Relaxed structures from a DFT study of C2H6 adsorbed on hydroxylated α-Al2O3(0001), with 15.3 bridging OH per nm²

They can include metastable forms and reference structures, such as a clean host or a free molecule. Learned potentials proposed many of the starting structures, and made any amorphous part.

A slab (Al49C2H27O84), relaxed in r2SCAN+rVV10 with the first 35 atoms held:
162
Lattice="12.5758 0 0 -6.2879 10.891 0 0 0 28" pbc="T T F"
Al 0.001 0 5
Al 8.085 1.556 5
Al 3.594 3.112 5
Al -0.897 4.668 5
Al 7.187 6.224 5
Al 2.696 7.78 5
Al -1.796 9.335 5
O 11.002 0.59 5.137
O 1.299 1.069 5.137
O 3.871 1.453 5.137
O 6.511 2.146 5.137
O 9.383 2.625 5.137
O -0.621 3.009 5.137
O 2.019 3.702 5.137
O 4.892 4.181 5.137
O 7.464 4.565 5.137
O -2.472 5.258 5.137
O 0.401 5.737 5.137
O 2.972 6.121 5.137
O 5.612 6.814 5.137
O -4.091 7.293 5.137
O -1.519 7.677 5.137
O 1.121 8.369 5.137
O 3.994 8.848 5.137
O 6.565 9.233 5.137
O -3.37 9.925 5.137
O -0.498 10.404 5.137
O 2.074 10.789 5.137
Al 5.391 1.038 6.002
Al 0.899 2.594 6.002
Al 8.984 4.149 6.002
Al 4.492 5.705 6.002
Al 0.001 7.261 6.002
Al -4.49 8.817 6.002
Al 3.594 10.373 6.002
Al 2.696 0.519 6.281
Al 10.78 2.075 6.281
Al 6.289 3.631 6.281
Al 1.797 5.187 6.281
Al -2.694 6.743 6.281
Al 5.39 8.298 6.281
Al 0.899 9.854 6.281
O 4.276 0.065 7.28
O 6.789 0.559 7.278
O 9.598 0.933 7.279
O -0.216 1.621 7.28
O 2.297 2.115 7.278
O 5.107 2.489 7.278
O 7.868 3.177 7.281
O 10.382 3.671 7.278
O 0.615 4.045 7.279
O 3.377 4.733 7.281
O 5.89 5.227 7.278
O 8.699 5.601 7.279
O -1.115 6.289 7.281
O 1.399 6.782 7.279
O 4.208 7.156 7.28
O 6.97 7.845 7.281
O -3.092 8.338 7.278
O -0.283 8.712 7.279
O 2.479 9.4 7.281
O 4.992 9.894 7.278
O -4.775 10.268 7.279
Al 3.595 3.11 8.15
Al 8.086 1.555 8.151
Al -0.897 4.666 8.151
Al 7.187 6.222 8.151
Al 2.696 7.778 8.152
Al -1.795 9.334 8.151
Al -6.287 10.89 8.151
Al 5.388 1.038 8.611
Al 0.896 2.594 8.611
Al 8.98 4.151 8.611
Al 4.489 5.706 8.612
Al -0.003 7.262 8.612
Al -4.494 8.818 8.612
Al 3.59 10.373 8.612
O 8.36 0.121 9.464
O 11.185 0.478 9.468
O 1.111 0.964 9.464
O 3.869 1.676 9.461
O 6.694 2.034 9.468
O 9.196 2.521 9.466
O -0.624 3.232 9.463
O 2.203 3.59 9.467
O 4.706 4.076 9.466
O 7.461 4.789 9.464
O -2.289 5.146 9.468
O 0.213 5.632 9.466
O 2.97 6.344 9.465
O 5.796 6.701 9.469
O 8.298 7.188 9.466
O -1.521 7.9 9.464
O 1.304 8.257 9.469
O 3.807 8.744 9.467
O 6.563 9.456 9.464
O -3.187 9.813 9.468
O -0.684 10.3 9.467
Al 2.696 0.517 10.385
Al 10.779 2.074 10.385
Al 6.29 3.629 10.387
Al 1.797 5.184 10.388
Al -2.694 6.742 10.387
Al 5.391 8.297 10.388
Al 0.899 9.852 10.387
Al 12.555 0.02 10.722
Al 8.062 1.576 10.722
Al 3.573 3.13 10.719
Al -0.922 4.688 10.721
Al 7.164 6.244 10.723
Al 2.673 7.799 10.724
Al -1.819 9.356 10.723
O 6.938 0.443 11.611
O 9.604 1.1 11.568
O -0.421 1.546 11.624
O 2.445 2 11.6
H 0.33 2.165 11.632
O 5.113 2.654 11.567
O 7.662 3.097 11.629
O -2.046 3.555 11.61
H 8.415 3.712 11.649
O 0.618 4.211 11.568
O 3.171 4.651 11.629
O 6.039 5.111 11.61
O 8.705 5.767 11.568
O -1.322 6.209 11.629
O 1.548 6.665 11.611
H -0.569 6.824 11.65
O 4.214 7.323 11.569
O 6.763 7.766 11.629
O -2.944 8.223 11.61
O -0.278 8.879 11.568
O 2.272 9.32 11.629
O 5.143 9.78 11.612
O -4.769 10.437 11.569
O -2.22 10.877 11.629
H 4.819 0.603 11.651
H 3.923 5.266 11.652
H 7.517 8.38 11.65
H 3.025 9.935 11.651
H 7.335 0.157 12.437
H 2.82 1.708 12.434
H -1.648 3.271 12.436
H 6.434 4.825 12.437
H 1.937 6.38 12.441
H -2.55 7.939 12.437
H 5.542 9.493 12.437
H 9.768 1.363 12.473
H 5.279 2.909 12.474
H 0.776 4.466 12.477
H 8.873 6.026 12.473
H 4.381 7.582 12.474
H -0.11 9.137 12.474
H -4.598 10.695 12.476
H 2.241 3.511 13.846
H 0.752 1.457 13.886
H 2.334 1.097 14.6
C 1.422 1.692 14.716
C 1.737 3.182 14.758
H 0.821 3.77 14.867
H 0.941 1.359 15.638
H 2.382 3.432 15.603

A slab (Al49C2H27O84), relaxed in r2SCAN+rVV10 with the first 35 atoms held:
162
Lattice="12.5758 0 0 -6.2879 10.891 0 0 0 28" pbc="T T F"
Al 0.001 0 5
Al 8.085 1.556 5
Al 3.594 3.112 5
Al -0.897 4.668 5
Al 7.187 6.224 5
Al 2.696 7.78 5
Al -1.796 9.335 5
O 11.002 0.59 5.137
O 1.299 1.069 5.137
O 3.871 1.453 5.137
O 6.511 2.146 5.137
O 9.383 2.625 5.137
O -0.621 3.009 5.137
O 2.019 3.702 5.137
O 4.892 4.181 5.137
O 7.464 4.565 5.137
O -2.472 5.258 5.137
O 0.401 5.737 5.137
O 2.972 6.121 5.137
O 5.612 6.814 5.137
O -4.091 7.293 5.137
O -1.519 7.677 5.137
O 1.121 8.369 5.137
O 3.994 8.848 5.137
O 6.565 9.233 5.137
O -3.37 9.925 5.137
O -0.498 10.404 5.137
O 2.074 10.789 5.137
Al 5.391 1.038 6.002
Al 0.899 2.594 6.002
Al 8.984 4.149 6.002
Al 4.492 5.705 6.002
Al 0.001 7.261 6.002
Al -4.49 8.817 6.002
Al 3.594 10.373 6.002
Al 2.696 0.519 6.281
Al 10.78 2.075 6.281
Al 6.289 3.631 6.281
Al 1.797 5.187 6.281
Al -2.694 6.743 6.281
Al 5.39 8.299 6.281
Al 0.899 9.854 6.281
O 4.275 0.066 7.281
O 6.789 0.559 7.278
O 9.598 0.933 7.279
O -0.216 1.621 7.28
O 2.298 2.115 7.278
O 5.107 2.489 7.279
O 7.868 3.177 7.281
O 10.382 3.671 7.278
O 0.615 4.045 7.278
O 3.377 4.733 7.281
O 5.89 5.227 7.278
O 8.699 5.601 7.279
O -1.114 6.289 7.28
O 1.399 6.783 7.279
O 4.208 7.156 7.279
O 6.97 7.845 7.281
O -3.092 8.338 7.279
O -0.283 8.712 7.279
O 2.479 9.401 7.281
O 4.992 9.894 7.278
O -4.774 10.268 7.279
Al -0.897 4.666 8.149
Al 8.086 1.555 8.151
Al 3.595 3.11 8.151
Al 7.188 6.222 8.151
Al 2.696 7.778 8.151
Al -1.795 9.334 8.152
Al -6.286 10.89 8.151
Al 5.387 1.038 8.612
Al 0.897 2.594 8.611
Al 8.98 4.15 8.611
Al 4.489 5.707 8.611
Al -0.002 7.262 8.612
Al -4.494 8.818 8.612
Al 3.591 10.373 8.612
O 8.36 0.121 9.464
O 11.185 0.478 9.468
O 1.112 0.965 9.466
O 3.869 1.677 9.464
O 6.694 2.034 9.468
O 9.196 2.52 9.465
O -0.622 3.232 9.461
O 2.203 3.59 9.468
O 4.705 4.077 9.466
O 7.461 4.788 9.463
O -2.288 5.146 9.467
O 0.215 5.632 9.466
O 2.97 6.344 9.464
O 5.796 6.702 9.468
O 8.298 7.188 9.466
O -1.521 7.9 9.464
O 1.304 8.258 9.469
O 3.807 8.744 9.466
O 6.563 9.456 9.464
O -3.187 9.813 9.469
O -0.684 10.3 9.467
Al 2.696 0.517 10.387
Al 10.78 2.074 10.385
Al 6.288 3.63 10.385
Al 1.799 5.185 10.387
Al -2.694 6.74 10.387
Al 5.391 8.297 10.387
Al 0.9 9.853 10.388
Al 12.554 0.021 10.723
Al 8.063 1.576 10.722
Al 3.571 3.132 10.722
Al -0.917 4.687 10.718
Al 7.163 6.244 10.722
Al 2.673 7.8 10.723
Al -1.819 9.355 10.724
O 6.939 0.445 11.612
O 9.604 1.103 11.57
O -0.424 1.542 11.629
O 2.447 1.999 11.611
O 5.113 2.656 11.568
O 7.664 3.101 11.626
O -2.046 3.557 11.599
H 8.415 3.72 11.633
O 0.622 4.21 11.567
O 3.171 4.653 11.629
O 6.039 5.111 11.61
H 3.924 5.268 11.649
O 8.704 5.767 11.569
O -1.319 6.207 11.627
O 1.548 6.667 11.61
H -0.567 6.823 11.65
O 4.214 7.323 11.568
O 6.763 7.765 11.629
O -2.943 8.221 11.611
H 7.516 8.38 11.65
O -0.277 8.879 11.569
O 2.272 9.321 11.629
O 5.141 9.779 11.61
O -4.769 10.435 11.568
O -2.22 10.876 11.629
H 4.822 0.6 11.651
H 0.328 2.159 11.651
H 3.025 9.936 11.651
H 7.338 0.158 12.437
H 2.844 1.713 12.437
H -1.673 3.267 12.435
H 6.437 4.826 12.436
H 1.944 6.381 12.437
H -2.554 7.936 12.441
H 5.535 9.495 12.437
H 9.774 1.36 12.476
H 5.278 2.918 12.473
H 0.788 4.465 12.474
H 8.863 6.019 12.478
H 4.382 7.581 12.473
H -0.11 9.137 12.474
H -4.601 10.693 12.474
H -2.174 5.157 13.831
H 8.901 3.113 13.92
H 10.483 2.755 14.632
C 9.577 3.359 14.742
C -2.67 4.848 14.754
H 8.997 5.446 14.865
H -2.013 5.106 15.587
H 9.099 3.048 15.673

A slab (Al49C2H27O84), relaxed in r2SCAN+rVV10 with the first 35 atoms held:
162
Lattice="12.5758 0 0 -6.2879 10.891 0 0 0 28" pbc="T T F"
Al 0.001 0 5
Al 8.085 1.556 5
Al 3.594 3.112 5
Al -0.897 4.668 5
Al 7.187 6.224 5
Al 2.696 7.78 5
Al -1.796 9.335 5
O 11.002 0.59 5.137
O 1.299 1.069 5.137
O 3.871 1.453 5.137
O 6.511 2.146 5.137
O 9.383 2.625 5.137
O -0.621 3.009 5.137
O 2.019 3.702 5.137
O 4.892 4.181 5.137
O 7.464 4.565 5.137
O -2.472 5.258 5.137
O 0.401 5.737 5.137
O 2.972 6.121 5.137
O 5.612 6.814 5.137
O -4.091 7.293 5.137
O -1.519 7.677 5.137
O 1.121 8.369 5.137
O 3.994 8.848 5.137
O 6.565 9.233 5.137
O -3.37 9.925 5.137
O -0.498 10.404 5.137
O 2.074 10.789 5.137
Al 5.391 1.038 6.002
Al 0.899 2.594 6.002
Al 8.984 4.149 6.002
Al 4.492 5.705 6.002
Al 0.001 7.261 6.002
Al -4.49 8.817 6.002
Al 3.594 10.373 6.002
Al 2.696 0.519 6.281
Al 10.78 2.075 6.281
Al 6.289 3.631 6.281
Al 1.797 5.187 6.281
Al -2.694 6.742 6.281
Al 5.391 8.299 6.281
Al 0.899 9.854 6.281
O 4.275 0.065 7.28
O 6.789 0.559 7.278
O 9.598 0.933 7.279
O -0.216 1.621 7.281
O 2.297 2.115 7.277
O 5.106 2.489 7.278
O 7.869 3.177 7.281
O 10.382 3.671 7.278
O 0.615 4.045 7.279
O 3.377 4.733 7.28
O 5.891 5.227 7.278
O 8.699 5.601 7.279
O -1.114 6.289 7.281
O 1.399 6.783 7.278
O 4.208 7.156 7.279
O 6.97 7.845 7.281
O -3.092 8.338 7.278
O -0.283 8.712 7.279
O 2.479 9.401 7.28
O 4.992 9.894 7.279
O -4.775 10.268 7.279
Al 3.594 3.111 8.149
Al 8.086 1.554 8.151
Al -0.897 4.666 8.151
Al 7.188 6.222 8.152
Al 2.696 7.778 8.151
Al -1.795 9.334 8.15
Al -6.286 10.89 8.151
Al 5.387 1.038 8.611
Al 0.896 2.594 8.611
Al 8.98 4.15 8.612
Al 4.489 5.706 8.611
Al -0.003 7.262 8.611
Al -4.494 8.817 8.612
Al 3.591 10.373 8.612
O 8.36 0.121 9.464
O 11.186 0.478 9.469
O 1.112 0.964 9.466
O 3.867 1.676 9.461
O 6.695 2.033 9.466
O 9.197 2.521 9.467
O -0.622 3.233 9.464
O 2.203 3.591 9.466
O 4.705 4.076 9.464
O 7.461 4.788 9.464
O -2.289 5.145 9.468
O 0.214 5.633 9.466
O 2.97 6.344 9.463
O 5.796 6.701 9.468
O 8.298 7.188 9.467
O -1.521 7.9 9.463
O 1.305 8.257 9.468
O 3.807 8.744 9.467
O 6.564 9.456 9.465
O -3.187 9.813 9.468
O -0.684 10.3 9.465
Al 2.696 0.518 10.387
Al 10.781 2.074 10.387
Al 6.289 3.628 10.386
Al 1.797 5.185 10.385
Al -2.694 6.741 10.387
Al 5.391 8.297 10.387
Al 0.9 9.853 10.386
Al 12.555 0.02 10.723
Al 8.063 1.577 10.722
Al 3.572 3.13 10.719
Al -0.921 4.688 10.722
Al 7.163 6.242 10.723
Al 2.673 7.8 10.722
Al -1.819 9.355 10.721
O 6.939 0.443 11.611
H 4.823 0.604 11.636
O 9.604 1.099 11.568
O -0.422 1.542 11.629
O 2.443 2.003 11.605
H 0.332 2.156 11.648
O 5.115 2.651 11.559
O 7.661 3.097 11.629
O -2.044 3.555 11.611
O 0.621 4.213 11.569
O 3.173 4.654 11.626
O 6.036 5.11 11.608
H 3.926 5.269 11.643
O 8.705 5.766 11.568
O -1.321 6.209 11.629
O 1.549 6.666 11.61
H -0.569 6.825 11.649
O 4.214 7.323 11.568
O 6.763 7.764 11.629
O -2.943 8.223 11.61
O -0.277 8.878 11.567
O 2.272 9.321 11.629
O 5.142 9.778 11.611
H 3.025 9.935 11.649
O -4.767 10.436 11.57
O -2.217 10.878 11.624
H 8.412 3.713 11.651
H 7.517 8.378 11.651
H 7.338 0.156 12.435
H 2.815 1.732 12.447
H -1.645 3.268 12.435
H 6.417 4.824 12.442
H 1.948 6.381 12.436
H -2.547 7.937 12.436
H 5.54 9.492 12.437
H 9.771 1.36 12.473
H 5.284 2.895 12.469
H 0.782 4.481 12.473
H 8.872 6.023 12.474
H 4.383 7.581 12.473
H -0.11 9.139 12.473
H -4.596 10.696 12.475
H 3.874 3.749 13.899
H 4.142 1.192 13.973
H 5.363 3.265 14.732
H 2.688 1.732 14.825
C 3.781 1.777 14.824
C 4.27 3.22 14.771
H 4.126 1.271 15.727
H 3.96 3.776 15.658

A slab (Al49C2H27O84), relaxed in r2SCAN+rVV10 with the first 35 atoms held:
162
Lattice="12.5758 0 0 -6.2879 10.891 0 0 0 28" pbc="T T F"
Al 0.001 0 5
Al 8.085 1.556 5
Al 3.594 3.112 5
Al -0.897 4.668 5
Al 7.187 6.224 5
Al 2.696 7.78 5
Al -1.796 9.335 5
O 11.002 0.59 5.137
O 1.299 1.069 5.137
O 3.871 1.453 5.137
O 6.511 2.146 5.137
O 9.383 2.625 5.137
O -0.621 3.009 5.137
O 2.019 3.702 5.137
O 4.892 4.181 5.137
O 7.464 4.565 5.137
O -2.472 5.258 5.137
O 0.401 5.737 5.137
O 2.972 6.121 5.137
O 5.612 6.814 5.137
O -4.091 7.293 5.137
O -1.519 7.677 5.137
O 1.121 8.369 5.137
O 3.994 8.848 5.137
O 6.565 9.233 5.137
O -3.37 9.925 5.137
O -0.498 10.404 5.137
O 2.074 10.789 5.137
Al 5.391 1.038 6.002
Al 0.899 2.594 6.002
Al 8.984 4.149 6.002
Al 4.492 5.705 6.002
Al 0.001 7.261 6.002
Al -4.49 8.817 6.002
Al 3.594 10.373 6.002
Al 2.696 0.519 6.281
Al 10.78 2.075 6.281
Al 6.289 3.631 6.281
Al 1.797 5.187 6.281
Al -2.694 6.743 6.281
Al 5.39 8.299 6.281
Al 0.899 9.854 6.281
O 4.276 0.066 7.281
O 6.789 0.559 7.278
O 9.598 0.933 7.279
O -0.216 1.622 7.28
O 2.298 2.115 7.278
O 5.107 2.489 7.279
O 7.868 3.177 7.281
O 10.382 3.671 7.278
O 0.615 4.045 7.279
O 3.377 4.733 7.281
O 5.891 5.227 7.278
O 8.699 5.6 7.279
O -1.114 6.289 7.281
O 1.399 6.783 7.279
O 4.208 7.156 7.279
O 6.97 7.845 7.28
O -3.092 8.338 7.278
O -0.283 8.712 7.279
O 2.479 9.401 7.281
O 4.992 9.895 7.278
O -4.774 10.268 7.279
Al 0.001 -0.001 8.15
Al 8.086 1.555 8.151
Al 3.595 3.11 8.152
Al -0.897 4.666 8.151
Al 7.188 6.222 8.151
Al 2.697 7.778 8.152
Al -1.795 9.334 8.151
Al 5.387 1.038 8.612
Al 0.896 2.594 8.611
Al 8.98 4.15 8.611
Al 4.489 5.706 8.612
Al -0.002 7.262 8.612
Al -4.494 8.818 8.611
Al 3.591 10.373 8.612
O 8.361 0.121 9.464
O 11.186 0.479 9.467
O 1.112 0.965 9.464
O 3.868 1.676 9.464
O 6.694 2.034 9.468
O 9.197 2.521 9.466
O -0.623 3.233 9.464
O 2.203 3.59 9.468
O 4.705 4.076 9.467
O 7.462 4.788 9.464
O -2.288 5.146 9.468
O 0.214 5.632 9.467
O 2.971 6.344 9.465
O 5.796 6.701 9.468
O 8.299 7.188 9.466
O -1.52 7.9 9.464
O 1.305 8.257 9.469
O 3.807 8.744 9.467
O 6.562 9.455 9.461
O -3.185 9.812 9.466
O -0.684 10.3 9.467
Al 2.696 0.517 10.385
Al 10.78 2.073 10.386
Al 6.288 3.629 10.387
Al 1.798 5.185 10.387
Al -2.693 6.741 10.386
Al 5.391 8.297 10.388
Al 0.9 9.853 10.387
Al 12.556 0.019 10.72
Al 8.062 1.576 10.722
Al 3.57 3.13 10.724
Al -0.92 4.688 10.722
Al 7.164 6.243 10.721
Al 2.674 7.8 10.724
Al -1.818 9.356 10.723
O 6.939 0.443 11.611
O 9.604 1.101 11.57
O -0.419 1.542 11.627
O 2.442 1.998 11.607
H 0.334 2.158 11.64
O 5.112 2.654 11.568
O 7.661 3.097 11.629
O -2.043 3.554 11.611
H 8.414 3.713 11.649
O 0.621 4.211 11.568
O 3.17 4.652 11.63
O 6.04 5.111 11.611
O 8.706 5.766 11.568
O -1.321 6.209 11.629
O 1.549 6.666 11.611
H -0.568 6.824 11.65
O 4.215 7.324 11.57
O 6.766 7.766 11.626
O -2.943 8.223 11.612
H 7.518 8.382 11.637
O -0.277 8.879 11.569
O 2.273 9.321 11.629
O 5.14 9.782 11.607
H 3.027 9.935 11.649
O -4.764 10.43 11.556
O -2.221 10.877 11.629
H 4.819 0.602 11.652
H 3.924 5.266 11.651
H 7.339 0.156 12.435
H 2.818 1.713 12.443
H -1.643 3.269 12.435
H 6.436 4.825 12.437
H 1.947 6.38 12.437
H -2.543 7.935 12.436
H 5.518 9.513 12.448
H 9.765 1.371 12.473
H 5.278 2.911 12.474
H 0.789 4.47 12.473
H 8.873 6.028 12.473
H 4.385 7.585 12.475
H -0.11 9.14 12.473
H -4.588 10.676 12.464
H 0.579 0.833 13.921
H 6.982 9.153 13.97
H 2.084 0.246 14.657
C 0.995 0.274 14.763
C 6.702 9.757 14.837
H 5.611 9.785 14.891
H 0.776 0.841 15.669
H 7.058 9.225 15.722
